Relaxed structures: P6/mmm YSi2(10-10) on P21/c La2SiO5(10-1)

9 cells of YSi2(10-10) on 2 of La2SiO5(10-1), with [1-210] along [111]; the film is strained by +4.3% and −4.3% in the plane and +0.2% along its normal. The learned potential PET-MAD placed the film on the substrate, for up to three pairs of terminations. DFT then relaxed up to 6 Å on each side of the interface, with the rest of the substrate held and the rest of the film rigid, and the same atoms of each slab alone.

The interface (48 La, 120 O, 96 Si and 36 Y atoms), relaxed in r2SCAN+rVV10:
300
Lattice="7.5015 9.6815 0 -7.5015 9.6815 0 0 0 46.08" pbc="T T F"
O 0.63 5.784 6.784
O 0.63 15.466 6.784
O -3.568 12.009 7.059
O 3.933 12.009 7.059
O -4.736 9.475 7.211
O 2.765 9.475 7.211
O -1.836 4.455 7.336
O -1.836 14.136 7.336
O -0.925 9.468 7.439
O 6.577 9.468 7.439
La 2.704 4.431 7.625
La 2.704 14.112 7.625
La 0.912 8.067 7.705
La 0.912 17.749 7.705
Si -0.514 5.23 7.825
Si -0.514 14.911 7.825
Si -4.394 10.903 7.918
Si 3.107 10.903 7.918
La -1.313 2.09 8.101
La -2.766 8.185 8.119
La 4.736 8.185 8.119
La -1.313 11.771 8.101
O -4.616 6.65 8.405
O 2.886 6.65 8.405
O -5.667 11.678 8.52
O 1.835 11.678 8.52
O 0.354 4.16 8.731
O -0.928 6.587 8.676
O 0.355 13.841 8.731
O -0.928 16.269 8.676
O -3.24 10.451 9.037
O 4.261 10.451 9.037
O 3.221 4.271 9.906
O 3.221 13.953 9.906
O -0.315 0.875 10.206
O 0.989 8.155 10.205
O -0.315 10.556 10.206
O 0.989 17.836 10.205
O -1.887 2.994 10.373
O -1.887 12.675 10.373
O -2.798 7.979 10.462
O 4.704 7.979 10.462
La 1.105 2.954 10.717
La 1.105 12.635 10.717
La -4.694 6.578 10.849
La 2.807 6.578 10.849
Si -3.17 13.412 10.998
Si 4.332 13.412 10.998
Si -6.937 9.488 11.07
Si 0.565 9.488 11.07
La -0.928 6.623 11.208
La -0.928 16.304 11.208
La -2.6 10.259 11.341
La 4.902 10.259 11.341
O 0.968 5.253 11.616
O 0.968 14.934 11.616
O -5.661 10.227 11.701
O 1.84 10.227 11.701
O -2.757 5.077 11.83
O -2.757 14.759 11.83
O -4.032 12.355 11.9
O 3.47 12.355 11.9
O -0.531 8.917 12.159
O -0.531 18.598 12.159
O 0.531 2.815 13.096
O 0.531 12.496 13.096
O -4.744 6.654 13.425
O 2.757 6.654 13.425
O -3.47 9.059 13.355
O 4.032 9.059 13.355
O -0.948 6.493 13.643
O -1.856 11.175 13.56
O 5.646 11.175 13.56
O -0.948 16.174 13.643
La -4.905 11.18 13.93
La 2.596 11.18 13.93
La 0.935 5.102 14.043
La 0.935 14.784 14.043
Si -0.585 2.261 14.177
Si -0.585 11.942 14.177
Si -4.335 8.004 14.263
Si 3.166 8.004 14.263
La -2.816 5.163 14.396
La -2.816 14.844 14.396
La -1.155 8.767 14.509
La 6.347 8.767 14.509
O 2.802 3.772 14.797
O 2.802 13.454 14.797
O -5.607 8.772 14.879
O 1.895 8.772 14.879
O -0.994 3.611 15.015
O -0.994 13.292 15.015
O 0.281 1.207 15.084
O 0.281 10.888 15.084
O -3.22 7.45 15.344
O 4.281 7.45 15.344
O -4.281 11.03 16.28
O 3.22 11.03 16.28
O -0.281 7.592 16.54
O -0.281 17.274 16.54
O 0.994 5.188 16.609
O 0.994 14.87 16.609
O -1.895 9.708 16.745
O 5.607 9.708 16.745
O -2.802 5.026 16.827
O -2.802 14.708 16.827
La -6.347 9.714 17.115
La 1.155 9.714 17.115
La 2.816 3.636 17.228
La 2.816 13.317 17.228
Si 0.585 6.538 17.448
Si -3.166 10.476 17.361
Si 4.335 10.476 17.361
Si 0.585 16.219 17.448
La -0.935 3.696 17.581
La -0.935 13.378 17.581
La -2.596 7.3 17.694
La 4.905 7.3 17.694
O 0.948 2.306 17.982
O 0.948 11.987 17.982
O -5.646 7.306 18.064
O 1.856 7.306 18.064
O -2.757 11.826 18.199
O 4.744 11.826 18.199
O -4.032 9.422 18.269
O 3.47 9.422 18.269
O -0.531 5.984 18.528
O -0.531 15.665 18.528
O -6.971 9.563 19.465
O 0.531 9.563 19.465
O -3.427 6.088 19.741
O 3.967 6.165 19.717
O 2.7 3.748 19.761
O 5.604 8.261 19.916
O 2.823 13.38 19.856
O -0.938 3.554 20.019
O -1.83 8.234 19.964
O -0.933 13.242 20.017
La -4.914 8.202 20.271
La 0.942 2.117 20.382
La 2.599 8.27 20.369
La 0.95 11.88 20.424
Si 6.904 8.981 20.532
Si 3.105 5.093 20.6
Si -0.568 9.023 20.567
La -2.836 11.927 20.719
Si 3.222 14.741 20.69
La 4.72 11.926 20.815
La -1.098 5.819 20.871
La -1.208 15.537 20.893
O -4.645 10.446 21.146
O 1.84 5.868 21.234
O 2.808 10.557 21.301
O 1.93 15.492 21.27
O 6.499 10.306 21.406
O -0.972 10.404 21.368
O 0.24 17.518 21.351
O 0.31 8.01 21.506
O -3.254 14.203 21.633
O -3.178 4.55 21.809
O -4.16 7.895 22.529
O 1.059 2.175 22.793
O 3.084 8.132 22.823
O -0.232 14.504 22.876
O -0.298 4.516 22.96
O -1.68 6.723 23.135
O -2.837 11.857 23.11
O 0.959 12.069 23.08
O -2.166 16.4 23.184
O 4.766 11.848 23.262
La -4.662 10.326 23.533
La 1.284 16.494 23.468
La 1.118 6.695 23.553
Si -2.949 7.596 23.583
Si 0.781 3.506 23.684
La 2.885 10.474 23.71
O -6.546 9.005 23.774
O 2.105 4.382 23.899
Si 4.207 7.595 23.924
La -0.981 10.651 23.858
Si 0.444 13.415 23.858
La 6.635 10.373 23.988
La -2.887 14.121 23.995
La -2.377 4.337 24.185
O -2.619 9.063 24.156
O 0.918 9.009 24.439
O 4.723 8.971 24.639
O 1.734 14.15 24.58
O -3.745 6.641 24.697
O -0.05 2.831 24.931
O 3.286 6.601 24.888
O -0.755 12.964 24.879
Si 1.03 9.265 26.114
Si 1.901 13.935 26.396
Si -0.185 5.412 26.546
Si -3.555 7.133 26.463
Si -4.139 12.611 26.495
Si -1.442 15.996 26.486
Si -6.669 9.408 26.568
Si 4.823 11.728 26.633
Si -0.926 10.396 26.795
Y 2.969 5.795 27.08
Y 0.291 2.561 27.183
Y -1.058 13.247 27.25
Y 5.38 8.986 27.487
Y -3.902 9.923 27.677
Y 2.118 11.312 27.766
Y 1.202 16.53 27.85
Y -2.944 4.65 27.938
Y -0.713 7.815 27.937
Si 2.331 8.452 27.995
Si -1.742 15.951 28.741
Si 0.162 5.197 28.807
Si -4.21 12.77 28.764
Si 1.579 13.873 28.791
Si -3.488 7.315 28.852
Si -6.834 9.607 28.854
Si 4.929 11.569 28.938
Si -0.909 10.583 29.018
Si 1.433 6.974 29.807
Si 3.531 9.813 29.839
Si -1.157 3.568 29.936
Si -5.477 11.172 29.922
Si -2.909 14.324 29.905
Si -0.538 17.578 29.949
Si -2.311 8.956 30.004
Si 0.372 12.267 29.96
Si 2.833 15.389 30.029
Y 1.687 4.182 31.129
Y -1.664 6.288 31.183
Y 4.134 7.33 31.162
Y -5.118 8.428 31.179
Y 0.778 9.505 31.189
Y 6.591 10.571 31.201
Y -2.538 11.656 31.173
Y 3.272 12.687 31.183
Y -0.07 14.885 31.183
Si -1.298 3.586 32.278
Si 1.202 6.813 32.278
Si -2.132 8.965 32.278
Si 3.703 10.04 32.278
Si -5.466 11.116 32.278
Si 0.369 12.192 32.278
Si -2.965 14.343 32.278
Si 2.869 15.419 32.278
Si -0.465 17.57 32.278
Si -0.047 5.199 33.446
Si -3.381 7.351 33.446
Si 2.453 8.426 33.446
Si -6.715 9.502 33.446
Si -0.881 10.578 33.446
Si 4.954 11.653 33.446
Si -4.215 12.729 33.446
Si 1.619 13.805 33.446
Si -1.715 15.956 33.446
Y 0.371 2.51 34.563
Y -2.963 4.661 34.563
Y 2.872 5.737 34.563
Y -0.462 7.889 34.563
Y 5.372 8.964 34.563
Y -3.796 10.04 34.563
Y 2.038 11.116 34.563
Y -1.296 13.267 34.563
Y 1.205 16.494 34.563
Si -0.051 5.199 35.771
Si -3.385 7.351 35.771
Si 2.449 8.427 35.771
Si -6.719 9.502 35.771
Si -0.885 10.578 35.771
Si 4.95 11.654 35.771
Si -4.219 12.73 35.771
Si 1.616 13.805 35.771
Si -1.718 15.957 35.771
Si -1.309 3.591 36.962
Si 1.192 6.818 36.962
Si -2.142 8.97 36.962
Si 3.692 10.045 36.962
Si -5.476 11.121 36.962
Si 0.358 12.197 36.962
Si -2.976 14.348 36.962
Si 2.859 15.424 36.962
Si -0.475 17.575 36.962
Y 1.619 4.13 38.158
Y -1.715 6.282 38.158
Y 4.119 7.358 38.158
Y -5.049 8.433 38.158
Y 0.785 9.509 38.158
Y 6.62 10.585 38.158
Y -2.549 11.661 38.158
Y 3.286 12.736 38.158
Y -0.048 14.888 38.158
Si -1.292 3.593 39.245
Si 1.208 6.82 39.245
Si -2.126 8.972 39.245
Si 3.709 10.047 39.245
Si -5.46 11.123 39.245
Si 0.375 12.199 39.245
Si -2.959 14.35 39.245
Si 2.875 15.426 39.245
Si -0.459 17.577 39.245

The strained slab of P6/mmm YSi2(10-10) alone (72 Si and 36 Y atoms), relaxed in r2SCAN+rVV10:
108
Lattice="7.5015 9.6815 0 -7.5015 9.6815 0 0 0 25.92" pbc="T T F"
Si -0.066 5.192 6.644
Si -3.4 7.344 6.644
Si 2.435 8.42 6.644
Si -6.734 9.495 6.644
Si -0.899 10.571 6.644
Si 4.935 11.647 6.644
Si -4.233 12.723 6.644
Si 1.601 13.798 6.644
Si -1.733 15.95 6.644
Y 0.35 2.503 7.753
Y -2.983 4.655 7.753
Y 2.851 5.731 7.753
Y -0.483 7.882 7.753
Y 5.351 8.958 7.753
Y -3.817 10.034 7.753
Y 2.017 11.109 7.753
Y -1.316 13.261 7.753
Y 1.184 16.488 7.753
Si -0.067 5.193 8.917
Si -3.401 7.344 8.917
Si 2.433 8.42 8.917
Si -6.735 9.496 8.917
Si -0.901 10.572 8.917
Si 4.934 11.647 8.917
Si -4.235 12.723 8.917
Si 1.6 13.799 8.917
Si -1.734 15.95 8.917
Si -1.315 3.578 10.06
Si 1.185 6.805 10.06
Si -2.149 8.957 10.06
Si 3.686 10.033 10.06
Si -5.483 11.108 10.06
Si 0.352 12.184 10.06
Si -2.982 14.335 10.06
Si 2.852 15.411 10.06
Si -0.482 17.563 10.06
Y 1.602 4.116 11.267
Y -1.732 6.268 11.267
Y 4.102 7.343 11.267
Y -5.066 8.419 11.267
Y 0.768 9.495 11.267
Y 6.603 10.571 11.267
Y -2.566 11.646 11.267
Y 3.269 12.722 11.267
Y -0.065 14.873 11.267
Si -1.316 3.578 12.378
Si 1.185 6.806 12.378
Si -2.149 8.957 12.378
Si 3.685 10.033 12.378
Si -5.483 11.108 12.378
Si 0.351 12.184 12.378
Si -2.983 14.335 12.378
Si 2.852 15.411 12.378
Si -0.482 17.563 12.378
Si -0.065 5.191 13.546
Si -3.399 7.343 13.546
Si 2.436 8.419 13.546
Si -6.733 9.494 13.546
Si -0.898 10.57 13.546
Si 4.936 11.646 13.546
Si -4.232 12.722 13.546
Si 1.602 13.797 13.546
Si -1.732 15.949 13.546
Y 0.354 2.502 14.663
Y -2.98 4.654 14.663
Y 2.854 5.729 14.663
Y -0.48 7.881 14.663
Y 5.355 8.957 14.663
Y -3.814 10.032 14.663
Y 2.021 11.108 14.663
Y -1.313 13.259 14.663
Y 1.187 16.487 14.663
Si -0.069 5.192 15.871
Si -3.403 7.343 15.871
Si 2.432 8.419 15.871
Si -6.737 9.495 15.871
Si -0.902 10.57 15.871
Si 4.932 11.646 15.871
Si -4.236 12.722 15.871
Si 1.598 13.798 15.871
Si -1.736 15.949 15.871
Si -1.326 3.583 17.062
Si 1.174 6.811 17.062
Si -2.16 8.962 17.062
Si 3.675 10.038 17.062
Si -5.494 11.113 17.062
Si 0.341 12.189 17.062
Si -2.993 14.341 17.062
Si 2.841 15.416 17.062
Si -0.493 17.568 17.062
Y 1.601 4.123 18.258
Y -1.733 6.274 18.258
Y 4.102 7.35 18.258
Y -5.067 8.426 18.258
Y 0.768 9.501 18.258
Y 6.602 10.577 18.258
Y -2.566 11.653 18.258
Y 3.268 12.729 18.258
Y -0.066 14.88 18.258
Si -1.31 3.585 19.345
Si 1.191 6.812 19.345
Si -2.143 8.964 19.345
Si 3.691 10.04 19.345
Si -5.477 11.115 19.345
Si 0.358 12.191 19.345
Si -2.977 14.342 19.345
Si 2.858 15.418 19.345
Si -0.476 17.57 19.345
